Relaxed surfaces of Ti2CuN (Cmcm)

Miller indices refer to the conventional cell with roughly a = 3.0 Å, b = 15.7 Å, c = 4.2 Å. A slab's termination, or an adsorbate's site, needn't be the most stable one. Unless it was free, the lattice is the bulk crystal's, which may come from another functional.

A (150) slab (8 Cu, 8 N and 16 Ti atoms), relaxed in RPBE:
32
Lattice="4.2166 0 0 0 10.9121 0 0 0 22.1518" pbc="T T F"
N 3.162 0.805 7.642
Cu 1.054 4.365 7.593
Ti 1.054 0.641 7.746
N 1.054 9.459 7.652
Ti 3.162 9.688 7.923
Ti 3.162 2.807 7.987
Ti 1.054 7.412 7.966
Cu 3.162 5.64 8.186
Cu 1.054 2.52 9.622
Ti 1.054 9.519 9.831
Ti 3.162 0.789 9.895
N 1.054 7.414 9.962
N 3.162 9.645 9.998
Ti 1.054 5.307 10.071
Ti 3.162 7.588 10.105
Cu 3.162 3.517 10.517
Cu 1.054 0.595 11.635
Ti 1.054 7.436 12.047
Ti 3.162 9.717 12.081
N 1.054 5.379 12.154
N 3.162 7.61 12.19
Ti 1.054 3.323 12.257
Ti 3.162 5.505 12.321
Cu 3.162 1.592 12.53
Cu 1.054 9.384 13.966
Ti 1.054 1.304 14.165
Ti 1.054 5.336 14.228
Ti 3.162 7.612 14.186
Ti 3.162 3.47 14.406
N 1.054 3.307 14.51
N 3.162 5.565 14.5
Cu 3.162 10.659 14.559

A (150) slab with H added as an adsorbate (16 Cu, 1 H, 16 N and 32 Ti atoms), relaxed in RPBE with the first 32 atoms held:
65
Lattice="8.4331 0 0 0 10.9121 0 0 0 22.1518" pbc="T T F"
Cu 1.054 4.365 6.343
Cu 5.271 4.365 6.343
N 3.162 0.805 6.392
N 7.379 0.805 6.392
N 1.054 9.459 6.402
N 5.271 9.459 6.402
Ti 1.054 0.641 6.496
Ti 5.271 0.641 6.496
Ti 3.162 2.807 6.737
Ti 7.379 2.807 6.737
Ti 1.054 7.412 6.716
Ti 5.271 7.412 6.716
Ti 3.162 9.688 6.673
Ti 7.379 9.688 6.673
Cu 3.162 5.64 6.936
Cu 7.379 5.64 6.936
Cu 1.054 2.52 8.372
Cu 5.271 2.52 8.372
Ti 3.162 0.789 8.645
Ti 7.379 0.789 8.645
Ti 1.054 9.519 8.581
Ti 5.271 9.519 8.581
N 1.054 7.414 8.712
N 5.271 7.414 8.712
N 3.162 9.645 8.748
N 7.379 9.645 8.748
Ti 1.054 5.307 8.821
Ti 5.271 5.307 8.821
Ti 3.162 7.588 8.855
Ti 7.379 7.588 8.855
Cu 3.162 3.517 9.267
Cu 7.379 3.517 9.267
Cu 5.271 0.639 10.344
Cu 1.054 0.574 10.412
Ti 1.054 7.421 10.758
Ti 5.271 7.443 10.806
Ti 3.23 9.702 10.834
Ti 7.312 9.702 10.834
N 1.054 5.37 10.909
N 5.271 5.396 10.924
Ti 1.054 3.329 11.007
Ti 5.271 3.336 11.005
N 3.157 7.607 10.951
N 7.384 7.607 10.951
Ti 3.166 5.512 11.078
Ti 7.375 5.512 11.078
Cu 3.158 1.589 11.283
Cu 7.384 1.589 11.283
Cu 1.054 9.601 12.423
Ti 1.054 1.336 12.949
Ti 5.271 1.309 12.894
Cu 5.271 9.214 12.873
Ti 1.054 5.355 13.019
Ti 5.271 5.36 12.994
Ti 2.946 7.602 12.965
Ti 7.595 7.602 12.965
Ti 3.165 3.479 13.149
Ti 7.376 3.479 13.149
N 5.271 3.322 13.249
N 3.168 5.552 13.237
N 7.373 5.552 13.237
N 1.054 3.317 13.269
Cu 3.175 10.658 13.292
Cu 7.366 10.658 13.292
H 1.054 7.174 13.765

A (150) slab with OH added as an adsorbate (16 Cu, 1 H, 16 N, 1 O and 32 Ti atoms), relaxed in RPBE with the first 32 atoms held:
66
Lattice="8.4331 0 0 0 10.9121 0 0 0 22.1518" pbc="T T F"
Cu 1.054 4.365 6.343
Cu 5.271 4.365 6.343
N 3.162 0.805 6.392
N 7.379 0.805 6.392
N 1.054 9.459 6.402
N 5.271 9.459 6.402
Ti 1.054 0.641 6.496
Ti 5.271 0.641 6.496
Ti 3.162 2.807 6.737
Ti 7.379 2.807 6.737
Ti 1.054 7.412 6.716
Ti 5.271 7.412 6.716
Ti 3.162 9.688 6.673
Ti 7.379 9.688 6.673
Cu 3.162 5.64 6.936
Cu 7.379 5.64 6.936
Cu 1.054 2.52 8.372
Cu 5.271 2.52 8.372
Ti 3.162 0.789 8.645
Ti 7.379 0.789 8.645
Ti 1.054 9.519 8.581
Ti 5.271 9.519 8.581
N 1.054 7.414 8.712
N 5.271 7.414 8.712
N 3.162 9.645 8.748
N 7.379 9.645 8.748
Ti 1.054 5.307 8.821
Ti 5.271 5.307 8.821
Ti 3.162 7.588 8.855
Ti 7.379 7.588 8.855
Cu 3.162 3.517 9.267
Cu 7.379 3.517 9.267
Cu 5.271 0.65 10.336
Cu 1.054 0.601 10.384
Ti 1.054 7.411 10.761
Ti 5.271 7.447 10.808
Ti 3.256 9.698 10.835
Ti 7.285 9.698 10.835
N 1.054 5.366 10.909
N 5.271 5.403 10.926
Ti 1.054 3.331 11.003
Ti 5.271 3.341 11.002
N 3.159 7.607 10.96
N 7.382 7.607 10.96
Ti 3.168 5.516 11.074
Ti 7.373 5.516 11.074
Cu 3.159 1.591 11.28
Cu 7.383 1.591 11.28
Cu 1.054 9.663 12.312
Ti 1.054 1.345 12.941
Ti 5.271 1.314 12.89
Cu 5.271 9.175 12.902
Ti 1.054 5.373 13.028
Ti 5.271 5.363 12.993
Ti 2.887 7.604 12.986
Ti 7.654 7.604 12.986
Ti 3.167 3.485 13.138
Ti 7.375 3.485 13.138
N 5.271 3.324 13.244
N 3.186 5.554 13.225
N 7.355 5.554 13.225
N 1.054 3.335 13.264
Cu 3.175 10.663 13.277
Cu 7.367 10.663 13.277
O 1.054 7.225 14.214
H 1.054 7.151 15.185

A (150) slab with OH added as an adsorbate (16 Cu, 1 H, 16 N, 1 O and 32 Ti atoms), relaxed in RPBE with the first 32 atoms held:
66
Lattice="8.4331 0 0 0 10.9121 0 0 0 22.1518" pbc="T T F"
Cu 1.054 4.365 6.343
Cu 5.271 4.365 6.343
N 3.162 0.805 6.392
N 7.379 0.805 6.392
N 1.054 9.459 6.402
N 5.271 9.459 6.402
Ti 1.054 0.641 6.496
Ti 5.271 0.641 6.496
Ti 3.162 2.807 6.737
Ti 7.379 2.807 6.737
Ti 1.054 7.412 6.716
Ti 5.271 7.412 6.716
Ti 3.162 9.688 6.673
Ti 7.379 9.688 6.673
Cu 3.162 5.64 6.936
Cu 7.379 5.64 6.936
Cu 1.054 2.52 8.372
Cu 5.271 2.52 8.372
Ti 3.162 0.789 8.645
Ti 7.379 0.789 8.645
Ti 1.054 9.519 8.581
Ti 5.271 9.519 8.581
N 1.054 7.414 8.712
N 5.271 7.414 8.712
N 3.162 9.645 8.748
N 7.379 9.645 8.748
Ti 1.054 5.307 8.821
Ti 5.271 5.307 8.821
Ti 3.162 7.588 8.855
Ti 7.379 7.588 8.855
Cu 3.162 3.517 9.267
Cu 7.379 3.517 9.267
Cu 1.053 0.563 10.463
Cu 5.272 0.563 10.463
Ti 1.05 7.437 10.793
Ti 5.275 7.437 10.793
Ti 3.162 9.721 10.819
Ti 7.379 9.706 10.824
N 1.056 5.375 10.904
N 5.269 5.375 10.904
N 3.162 7.618 10.94
N 7.379 7.602 10.931
Ti 1.055 3.312 11.029
Ti 5.27 3.312 11.029
Ti 3.162 5.506 11.069
Ti 7.379 5.502 11.071
Cu 3.162 1.668 11.198
Cu 7.379 1.601 11.312
Cu 0.998 9.43 12.682
Cu 5.326 9.43 12.682
Ti 3.162 7.627 12.935
Ti 7.379 7.616 12.93
Ti 1.198 1.342 13.029
Ti 5.127 1.342 13.029
Ti 1.053 5.352 12.975
Ti 5.271 5.352 12.975
Ti 3.162 3.5 13.203
Ti 7.379 3.463 13.174
N 3.162 5.588 13.248
N 7.379 5.568 13.248
N 1.038 3.352 13.266
N 5.287 3.352 13.266
Cu 7.379 10.825 13.264
Cu 3.162 10.284 13.448
O 3.162 1.525 14.232
H 3.162 1.515 15.206

A (150) slab with OH added as an adsorbate (16 Cu, 1 H, 16 N, 1 O and 32 Ti atoms), relaxed in RPBE with the first 32 atoms held:
66
Lattice="8.4331 0 0 0 10.9121 0 0 0 22.1518" pbc="T T F"
Cu 1.054 4.365 6.343
Cu 5.271 4.365 6.343
N 3.162 0.805 6.392
N 7.379 0.805 6.392
N 1.054 9.459 6.402
N 5.271 9.459 6.402
Ti 1.054 0.641 6.496
Ti 5.271 0.641 6.496
Ti 3.162 2.807 6.737
Ti 7.379 2.807 6.737
Ti 1.054 7.412 6.716
Ti 5.271 7.412 6.716
Ti 3.162 9.688 6.673
Ti 7.379 9.688 6.673
Cu 3.162 5.64 6.936
Cu 7.379 5.64 6.936
Cu 1.054 2.52 8.372
Cu 5.271 2.52 8.372
Ti 3.162 0.789 8.645
Ti 7.379 0.789 8.645
Ti 1.054 9.519 8.581
Ti 5.271 9.519 8.581
N 1.054 7.414 8.712
N 5.271 7.414 8.712
N 3.162 9.645 8.748
N 7.379 9.645 8.748
Ti 1.054 5.307 8.821
Ti 5.271 5.307 8.821
Ti 3.162 7.588 8.855
Ti 7.379 7.588 8.855
Cu 3.162 3.517 9.267
Cu 7.379 3.517 9.267
Cu 1.055 0.591 10.386
Cu 5.27 0.589 10.389
Ti 1.072 7.434 10.804
Ti 5.252 7.434 10.803
Ti 3.16 9.683 10.842
Ti 7.382 9.72 10.831
N 1.058 5.383 10.907
N 5.267 5.382 10.906
N 7.379 7.611 10.938
Ti 1.051 3.325 10.999
Ti 5.274 3.325 10.999
N 3.162 7.607 10.971
Ti 3.162 5.519 11.059
Ti 7.379 5.507 11.068
Cu 3.162 1.625 11.244
Cu 7.379 1.606 11.265
Cu 1.054 9.467 12.618
Cu 5.271 9.475 12.605
Ti 1.031 1.328 12.911
Ti 5.294 1.329 12.913
Ti 7.376 7.618 12.915
Ti 1.057 5.327 12.967
Ti 5.267 5.327 12.967
Ti 3.167 7.601 13.15
Ti 3.162 3.454 13.155
Ti 7.379 3.479 13.158
N 3.162 5.51 13.194
N 7.378 5.577 13.24
Cu 3.162 10.789 13.221
N 1.051 3.314 13.26
N 5.273 3.314 13.261
Cu 7.379 10.677 13.289
O 3.174 7.97 14.971
H 3.177 8.82 15.434

A (150) slab (16 Cu, 16 N and 32 Ti atoms), relaxed in RPBE with the first 32 atoms held:
64
Lattice="8.4331 0 0 0 10.9121 0 0 0 22.1518" pbc="T T F"
Cu 1.054 4.365 6.343
Cu 5.271 4.365 6.343
N 3.162 0.805 6.392
N 7.379 0.805 6.392
N 1.054 9.459 6.402
N 5.271 9.459 6.402
Ti 1.054 0.641 6.496
Ti 5.271 0.641 6.496
Ti 3.162 2.807 6.737
Ti 7.379 2.807 6.737
Ti 1.054 7.412 6.716
Ti 5.271 7.412 6.716
Ti 3.162 9.688 6.673
Ti 7.379 9.688 6.673
Cu 3.162 5.64 6.936
Cu 7.379 5.64 6.936
Cu 1.054 2.52 8.372
Cu 5.271 2.52 8.372
Ti 3.162 0.789 8.645
Ti 7.379 0.789 8.645
Ti 1.054 9.519 8.581
Ti 5.271 9.519 8.581
N 1.054 7.414 8.712
N 5.271 7.414 8.712
N 3.162 9.645 8.748
N 7.379 9.645 8.748
Ti 1.054 5.307 8.821
Ti 5.271 5.307 8.821
Ti 3.162 7.588 8.855
Ti 7.379 7.588 8.855
Cu 3.162 3.517 9.267
Cu 7.379 3.517 9.267
Cu 1.054 0.595 10.383
Cu 5.271 0.595 10.383
Ti 1.054 7.436 10.796
Ti 5.271 7.436 10.796
Ti 3.164 9.715 10.835
Ti 7.377 9.715 10.835
N 1.054 5.378 10.904
N 5.271 5.379 10.904
N 3.162 7.609 10.941
N 7.379 7.609 10.941
Ti 1.054 3.32 11.005
Ti 5.271 3.321 11.006
Ti 3.162 5.504 11.071
Ti 7.379 5.504 11.071
Cu 3.163 1.583 11.283
Cu 7.379 1.583 11.283
Cu 1.054 9.379 12.72
Cu 5.271 9.38 12.72
Ti 1.054 1.299 12.913
Ti 5.271 1.301 12.914
Ti 3.162 7.61 12.938
Ti 7.379 7.61 12.938
Ti 1.054 5.331 12.977
Ti 5.271 5.333 12.977
Ti 3.162 3.466 13.154
Ti 7.379 3.466 13.154
N 3.162 5.56 13.249
N 7.379 5.56 13.249
N 1.054 3.302 13.258
N 5.271 3.303 13.258
Cu 3.163 10.651 13.322
Cu 7.379 10.651 13.322

A (150) slab (8 Cu, 8 N and 16 Ti atoms), relaxed in r2SCAN:
32
Lattice="4.1592 0 0 0 10.7566 0 0 0 22.035" pbc="T T F"
N 3.119 0.832 7.634
Cu 1.04 4.337 7.617
N 1.04 9.347 7.636
Ti 1.04 0.682 7.735
Ti 1.04 7.3 7.937
Ti 3.119 9.573 7.89
Ti 3.119 2.831 7.984
Cu 3.119 5.568 8.186
Cu 1.04 2.514 9.589
Ti 1.04 9.41 9.788
Ti 3.119 0.808 9.863
N 1.04 7.324 9.914
N 3.119 9.526 9.946
Ti 1.04 5.232 10.02
Ti 3.119 7.489 10.054
Cu 3.119 3.465 10.481
Cu 1.04 0.615 11.554
Ti 1.04 7.348 11.981
Ti 3.119 9.604 12.015
N 1.04 5.31 12.089
N 3.119 7.513 12.121
Ti 1.04 3.272 12.172
Ti 3.119 5.426 12.247
Cu 3.119 1.566 12.446
Cu 1.04 9.269 13.849
Ti 1.04 1.249 14.051
Ti 1.04 5.263 14.145
Ti 3.119 7.537 14.098
Ti 3.119 3.398 14.3
N 1.04 3.248 14.401
N 3.119 5.49 14.399
Cu 3.119 10.499 14.418

A (150) slab with Cl added as an adsorbate (1 Cl, 16 Cu, 16 N and 32 Ti atoms), relaxed in r2SCAN with the first 32 atoms held:
65
Lattice="8.3183 0 0 0 10.7566 0 0 0 22.035" pbc="T T F"
N 3.119 0.832 6.384
N 7.279 0.832 6.384
Cu 1.04 4.337 6.367
Cu 5.199 4.337 6.367
N 1.04 9.347 6.386
N 5.199 9.347 6.386
Ti 1.04 0.682 6.485
Ti 5.199 0.682 6.485
Ti 3.119 9.573 6.64
Ti 7.279 9.573 6.64
Ti 3.119 2.831 6.734
Ti 7.279 2.831 6.734
Ti 1.04 7.3 6.687
Ti 5.199 7.3 6.687
Cu 3.119 5.568 6.936
Cu 7.279 5.568 6.936
Cu 1.04 2.514 8.339
Cu 5.199 2.514 8.339
Ti 1.04 9.41 8.538
Ti 5.199 9.41 8.538
Ti 3.119 0.808 8.613
Ti 7.279 0.808 8.613
N 1.04 7.324 8.664
N 5.199 7.324 8.664
N 3.119 9.526 8.696
N 7.279 9.526 8.696
Ti 1.04 5.232 8.77
Ti 5.199 5.232 8.77
Ti 3.119 7.489 8.804
Ti 7.279 7.489 8.804
Cu 3.119 3.465 9.231
Cu 7.279 3.465 9.231
Cu 1.04 0.6 10.326
Cu 5.199 0.662 10.262
Ti 1.04 7.327 10.712
Ti 5.199 7.357 10.742
Ti 3.199 9.589 10.766
Ti 7.199 9.589 10.766
Ti 1.04 3.279 10.917
Ti 5.199 3.285 10.916
N 1.04 5.299 10.853
N 5.199 5.329 10.854
N 3.119 7.511 10.885
N 7.279 7.511 10.885
Ti 3.12 5.436 10.997
Ti 7.278 5.436 10.997
Cu 3.115 1.576 11.189
Cu 7.283 1.576 11.189
Cu 1.04 9.509 12.241
Cu 5.199 9.138 12.733
Ti 1.04 1.3 12.838
Ti 5.199 1.26 12.778
Ti 5.199 5.283 12.9
Ti 2.936 7.536 12.889
Ti 7.462 7.536 12.889
Ti 3.122 3.415 13.039
Ti 7.276 3.415 13.039
Ti 1.04 5.297 12.958
N 5.199 3.264 13.133
N 3.144 5.48 13.116
N 7.254 5.48 13.116
Cu 3.13 10.527 13.127
Cu 7.268 10.527 13.127
N 1.04 3.281 13.156
Cl 1.04 7.193 14.651

A (150) slab with Cl added as an adsorbate (1 Cl, 16 Cu, 16 N and 32 Ti atoms), relaxed in r2SCAN with the first 32 atoms held:
65
Lattice="8.3183 0 0 0 10.7566 0 0 0 22.035" pbc="T T F"
N 3.119 0.832 6.384
N 7.279 0.832 6.384
Cu 1.04 4.337 6.367
Cu 5.199 4.337 6.367
N 1.04 9.347 6.386
N 5.199 9.347 6.386
Ti 1.04 0.682 6.485
Ti 5.199 0.682 6.485
Ti 3.119 9.573 6.64
Ti 7.279 9.573 6.64
Ti 3.119 2.831 6.734
Ti 7.279 2.831 6.734
Ti 1.04 7.3 6.687
Ti 5.199 7.3 6.687
Cu 3.119 5.568 6.936
Cu 7.279 5.568 6.936
Cu 1.04 2.514 8.339
Cu 5.199 2.514 8.339
Ti 1.04 9.41 8.538
Ti 5.199 9.41 8.538
Ti 3.119 0.808 8.613
Ti 7.279 0.808 8.613
N 1.04 7.324 8.664
N 5.199 7.324 8.664
N 3.119 9.526 8.696
N 7.279 9.526 8.696
Ti 1.04 5.232 8.77
Ti 5.199 5.232 8.77
Ti 3.119 7.489 8.804
Ti 7.279 7.489 8.804
Cu 3.119 3.465 9.231
Cu 7.279 3.465 9.231
Cu 1.04 0.585 10.38
Cu 5.198 0.585 10.38
Ti 1.042 7.348 10.725
Ti 5.196 7.348 10.725
N 1.039 5.304 10.839
N 5.2 5.304 10.839
Ti 3.119 9.596 10.752
Ti 7.279 9.61 10.753
Ti 1.031 3.258 10.941
Ti 5.208 3.258 10.941
N 3.119 7.505 10.861
N 7.279 7.519 10.868
Ti 3.119 5.428 10.991
Ti 7.279 5.428 10.996
Cu 3.119 1.574 11.226
Cu 7.279 1.594 11.206
Cu 1.08 9.316 12.55
Cu 5.159 9.316 12.55
Ti 7.279 7.547 12.84
Ti 3.119 7.557 12.836
Ti 0.966 1.291 12.917
Ti 5.273 1.291 12.917
Ti 1.045 5.286 12.887
Ti 5.194 5.286 12.887
N 1.056 3.302 13.143
N 5.183 3.302 13.143
Ti 3.119 3.401 13.063
Ti 7.279 3.452 13.135
N 3.119 5.506 13.137
N 7.279 5.518 13.146
Cu 3.119 10.61 13.113
Cu 7.279 10.255 13.228
Cl 7.279 1.427 14.695

A (150) slab with Cl added as an adsorbate (1 Cl, 16 Cu, 16 N and 32 Ti atoms), relaxed in r2SCAN with the first 32 atoms held:
65
Lattice="8.3183 0 0 0 10.7566 0 0 0 22.035" pbc="T T F"
N 3.119 0.832 6.384
N 7.279 0.832 6.384
Cu 1.04 4.337 6.367
Cu 5.199 4.337 6.367
N 1.04 9.347 6.386
N 5.199 9.347 6.386
Ti 1.04 0.682 6.485
Ti 5.199 0.682 6.485
Ti 3.119 9.573 6.64
Ti 7.279 9.573 6.64
Ti 3.119 2.831 6.734
Ti 7.279 2.831 6.734
Ti 1.04 7.3 6.687
Ti 5.199 7.3 6.687
Cu 3.119 5.568 6.936
Cu 7.279 5.568 6.936
Cu 1.04 2.514 8.339
Cu 5.199 2.514 8.339
Ti 1.04 9.41 8.538
Ti 5.199 9.41 8.538
Ti 3.119 0.808 8.613
Ti 7.279 0.808 8.613
N 1.04 7.324 8.664
N 5.199 7.324 8.664
N 3.119 9.526 8.696
N 7.279 9.526 8.696
Ti 1.04 5.232 8.77
Ti 5.199 5.232 8.77
Ti 3.119 7.489 8.804
Ti 7.279 7.489 8.804
Cu 3.119 3.465 9.231
Cu 7.279 3.465 9.231
Cu 1.04 0.604 10.316
Cu 5.199 0.616 10.304
Ti 1.052 7.343 10.734
Ti 5.187 7.345 10.736
N 1.043 5.31 10.84
N 5.196 5.312 10.842
Ti 3.128 9.582 10.773
Ti 7.269 9.609 10.762
Ti 1.044 3.27 10.918
Ti 5.194 3.272 10.919
N 3.119 7.512 10.891
N 7.278 7.511 10.868
Ti 3.12 5.441 10.987
Ti 7.279 5.425 10.993
Cu 3.118 1.584 11.179
Cu 7.279 1.588 11.186
Cu 5.213 9.342 12.493
Cu 1.027 9.368 12.451
Ti 1.045 1.279 12.811
Ti 5.194 1.275 12.803
Ti 7.287 7.54 12.825
Ti 1.043 5.262 12.884
Ti 5.196 5.262 12.886
Ti 3.111 7.543 12.977
Ti 3.12 3.402 13.056
Ti 7.278 3.408 13.055
N 3.119 5.459 13.104
N 7.28 5.502 13.142
Cu 7.279 10.551 13.121
N 1.041 3.26 13.155
N 5.199 3.26 13.153
Cu 3.12 10.529 13.156
Cl 3.119 8.223 15.161

A (150) slab (16 Cu, 16 N and 32 Ti atoms), relaxed in r2SCAN with the first 32 atoms held:
64
Lattice="8.3183 0 0 0 10.7566 0 0 0 22.035" pbc="T T F"
N 3.119 0.832 6.384
N 7.279 0.832 6.384
Cu 1.04 4.337 6.367
Cu 5.199 4.337 6.367
N 1.04 9.347 6.386
N 5.199 9.347 6.386
Ti 1.04 0.682 6.485
Ti 5.199 0.682 6.485
Ti 3.119 9.573 6.64
Ti 7.279 9.573 6.64
Ti 3.119 2.831 6.734
Ti 7.279 2.831 6.734
Ti 1.04 7.3 6.687
Ti 5.199 7.3 6.687
Cu 3.119 5.568 6.936
Cu 7.279 5.568 6.936
Cu 1.04 2.514 8.339
Cu 5.199 2.514 8.339
Ti 1.04 9.41 8.538
Ti 5.199 9.41 8.538
Ti 3.119 0.808 8.613
Ti 7.279 0.808 8.613
N 1.04 7.324 8.664
N 5.199 7.324 8.664
N 3.119 9.526 8.696
N 7.279 9.526 8.696
Ti 1.04 5.232 8.77
Ti 5.199 5.232 8.77
Ti 3.119 7.489 8.804
Ti 7.279 7.489 8.804
Cu 3.119 3.465 9.231
Cu 7.279 3.465 9.231
Cu 1.04 0.608 10.313
Cu 5.199 0.612 10.309
Ti 1.04 7.349 10.731
Ti 5.199 7.349 10.731
N 1.04 5.31 10.84
N 5.199 5.311 10.839
Ti 3.122 9.603 10.765
Ti 7.276 9.603 10.765
Ti 1.04 3.271 10.922
Ti 5.199 3.271 10.922
N 3.119 7.513 10.871
N 7.279 7.513 10.871
Ti 3.119 5.427 10.997
Ti 7.279 5.427 10.997
Cu 3.119 1.565 11.197
Cu 7.279 1.565 11.197
Cu 1.04 9.272 12.596
Cu 5.199 9.272 12.598
Ti 1.04 1.252 12.805
Ti 5.199 1.252 12.804
Ti 3.12 7.54 12.848
Ti 7.278 7.54 12.848
Ti 1.04 5.264 12.895
Ti 5.199 5.265 12.894
Ti 3.12 3.399 13.05
Ti 7.278 3.399 13.05
N 3.119 5.492 13.149
N 7.279 5.492 13.149
N 1.04 3.251 13.151
N 5.199 3.251 13.15
Cu 3.119 10.5 13.17
Cu 7.279 10.5 13.17
